Relaxed point defects in InSe (Pnnm)

Each is one defect in a periodic cell, named by the atoms that it adds and removes. Nearby atoms may have rearranged, and its site needn't be the most stable one. Unless it was free, the lattice is the bulk crystal's, which may come from another functional.

One interstitial H atom (HIn24Se24, charge +1), loosely relaxed in r2SCAN:
49
Lattice="9.7266 0 0 0 11.0192 0 0 0 12.398" pbc="T T T"
In 5.655 1.132 0.023
In 0.552 1.294 0.021
Se 4.321 3.571 0.015
Se 9.589 3.853 0.023
H 5.389 4.571 0.03
Se 5.091 7.145 0.019
Se 0.193 7.18 0.016
In 4.291 9.681 0.019
In 9.174 9.718 0.016
Se 2.246 1.64 2.099
Se 7.173 1.711 2.113
In 7.941 4.256 2.107
In 6.76 6.826 2.108
In 1.849 6.856 2.099
Se 2.629 9.366 2.088
Se 7.466 9.368 2.073
In 2.792 4.209 2.29
Se 4.675 3.853 4.148
Se 5.06 7.178 4.145
In 0.572 1.271 4.181
In 5.432 1.311 4.164
Se 9.578 3.836 4.171
Se 0.177 7.195 4.164
In 4.326 9.725 4.165
In 9.125 9.726 4.167
Se 2.284 1.676 6.218
Se 7.14 1.698 6.222
In 3.006 4.229 6.216
In 7.87 4.241 6.225
In 1.885 6.828 6.214
In 6.732 6.822 6.217
Se 2.619 9.367 6.216
Se 7.425 9.372 6.221
In 0.575 1.274 8.26
In 5.43 1.314 8.279
Se 9.581 3.838 8.275
Se 4.675 3.857 8.288
Se 0.183 7.203 8.266
Se 5.061 7.181 8.287
In 4.323 9.728 8.268
In 9.125 9.732 8.27
In 2.784 4.214 10.135
Se 2.247 1.642 10.339
Se 7.171 1.715 10.328
In 7.942 4.259 10.337
In 6.758 6.829 10.325
In 1.85 6.863 10.332
Se 2.626 9.373 10.348
Se 7.461 9.37 10.361

One interstitial H atom (HIn24Se24, charge -1), relaxed in r2SCAN:
49
Lattice="9.7266 0 0 0 11.0192 0 0 0 12.398" pbc="T T T"
Se 5.088 3.835 0.002
H 2.18 4.298 0.002
In 2.992 4.246 1.762
Se 2.242 1.704 2.032
Se 7.159 1.594 2.143
In 7.702 4.181 2.057
In 1.913 6.829 2.102
In 6.737 6.828 2.086
Se 2.603 9.391 2.06
Se 7.494 9.352 2.068
In 5.388 1.342 4.144
In 0.559 1.365 4.113
Se 4.621 3.861 4.063
Se 9.491 3.885 4.104
Se 0.18 7.216 4.14
Se 5.034 7.219 4.134
In 4.278 9.763 4.139
In 9.177 9.767 4.138
Se 2.244 1.715 6.194
Se 7.098 1.698 6.189
In 3.04 4.243 6.202
In 7.841 4.236 6.189
In 1.855 6.812 6.196
In 6.728 6.837 6.185
Se 2.573 9.371 6.193
Se 7.465 9.387 6.195
In 5.388 1.338 8.236
Se 5.039 7.215 8.245
In 4.28 9.759 8.246
In 9.182 9.768 8.249
In 0.562 1.368 8.279
Se 4.626 3.856 8.333
Se 9.484 3.887 8.278
Se 0.19 7.221 8.257
Se 7.155 1.59 10.241
In 7.695 4.177 10.327
In 1.928 6.83 10.29
In 6.738 6.828 10.297
Se 2.607 9.393 10.328
Se 7.494 9.352 10.317
Se 2.245 1.708 10.361
In 2.999 4.246 10.646
In 5.559 1.248 12.393
In 0.53 1.324 12.394
Se 9.33 3.818 12.39
Se 0.234 7.173 12.392
Se 5.073 7.202 12.391
In 4.294 9.737 12.394
In 9.208 9.701 12.39
